Relaxed structures: Cmcm SrSn(010) on R-3m Bi2Te3(0001)

3 cells of SrSn(010) on 4 of Bi2Te3(0001), with [001] along [1-210]; the film is strained by +0.0% and −2.4% in the plane and +0.8% along its normal. The learned potential PET-MAD placed the film on the substrate, for up to three pairs of terminations. DFT then relaxed up to 6 Å on each side of the interface, with the rest of the substrate held and the rest of the film rigid, and the same atoms of each slab alone.

The interface (24 Bi, 12 Sn, 12 Sr and 36 Te atoms), relaxed in r2SCAN+rVV10:
84
Lattice="4.3932 0 0 0 15.2184 0 0 0 56" pbc="T T F"
Te 0.007 0.005 7.576
Te 2.204 3.81 7.576
Te 0.007 7.614 7.576
Te 2.204 11.419 7.576
Bi 2.203 1.273 9.283
Bi 0.007 5.078 9.283
Bi 2.203 8.882 9.283
Bi 0.007 12.687 9.283
Te 0.003 2.54 11.347
Te 2.2 6.345 11.347
Te 0.003 10.149 11.347
Te 2.2 13.954 11.347
Bi 0 0 13.383
Bi 2.197 3.805 13.383
Bi 0 7.609 13.383
Bi 2.197 11.414 13.383
Te 2.197 1.268 15.102
Te 0 5.073 15.102
Te 2.197 8.877 15.102
Te 0 12.682 15.102
Te 0 2.536 18.115
Te 2.197 6.341 18.115
Te 0 10.146 18.115
Te 2.197 13.95 18.115
Bi 0 0 19.834
Bi 2.197 3.805 19.834
Bi 0 7.609 19.834
Bi 2.197 11.414 19.834
Te 2.197 1.268 21.872
Te 0 5.073 21.872
Te 2.197 8.877 21.872
Te 0 12.682 21.872
Bi 0 2.536 23.91
Bi 2.197 6.341 23.91
Bi 0 10.146 23.91
Bi 2.197 13.95 23.91
Te 0 0 25.629
Te 2.197 3.805 25.629
Te 0 7.609 25.629
Te 2.197 11.414 25.629
Te 2.197 1.268 28.642
Te 0 5.073 28.642
Te 2.197 8.877 28.642
Te 0 12.682 28.642
Bi 0 2.536 30.361
Bi 2.197 6.341 30.361
Bi 0 10.146 30.361
Bi 2.197 13.95 30.361
Te 2.195 3.807 32.424
Te 4.39 0.037 32.465
Te 4.389 7.566 32.471
Te 2.193 11.407 32.53
Bi 4.391 5.01 34.382
Bi 2.19 8.807 34.405
Bi 4.389 12.731 34.383
Bi 2.191 1.282 34.486
Te 4.387 10.157 36.029
Te 2.195 6.248 36.218
Te 2.192 14.039 36.244
Te 4.389 2.507 36.264
Sr 4.392 5.066 38.814
Sr 4.392 15.162 38.827
Sr 4.393 10.109 39.258
Sn 2.196 2.5 39.799
Sn 2.196 7.566 39.945
Sn 2.196 12.662 39.946
Sn 4.392 2.511 41.73
Sn 4.392 7.57 41.856
Sn 4.393 12.65 41.856
Sr 2.196 0.001 42.366
Sr 2.196 5.01 42.371
Sr 2.196 10.111 42.5
Sr 4.392 2.503 45.227
Sr 4.392 7.576 45.227
Sr 4.392 12.649 45.227
Sn 2.197 5.039 45.948
Sn 2.197 10.112 45.948
Sn 2.197 15.185 45.948
Sn 4.393 5.04 47.92
Sn 4.393 10.113 47.92
Sn 4.393 15.186 47.92
Sr 2.198 2.506 48.444
Sr 2.198 7.579 48.444
Sr 2.198 12.652 48.444

The strained slab of Cmcm SrSn(010) alone (12 Sn and 12 Sr atoms), relaxed in r2SCAN+rVV10:
24
Lattice="4.3932 0 0 0 15.2184 0 0 0 22.4" pbc="T T F"
Sr 4.39 5.037 6.544
Sr 4.39 10.11 6.544
Sr 4.39 15.182 6.544
Sn 2.194 2.5 7.112
Sn 2.194 7.573 7.112
Sn 2.194 12.646 7.112
Sn 4.39 2.5 9.08
Sn 4.39 7.573 9.08
Sn 4.39 12.646 9.08
Sr 2.194 5.036 9.826
Sr 2.194 10.109 9.826
Sr 2.194 15.182 9.826
Sr 4.39 2.499 12.557
Sr 4.39 7.572 12.557
Sr 4.39 12.645 12.557
Sn 2.195 5.035 13.278
Sn 2.195 10.108 13.278
Sn 2.195 15.181 13.278
Sn 4.391 5.036 15.249
Sn 4.391 10.109 15.249
Sn 4.391 15.181 15.249
Sr 2.196 2.502 15.774
Sr 2.196 7.575 15.774
Sr 2.196 12.648 15.774
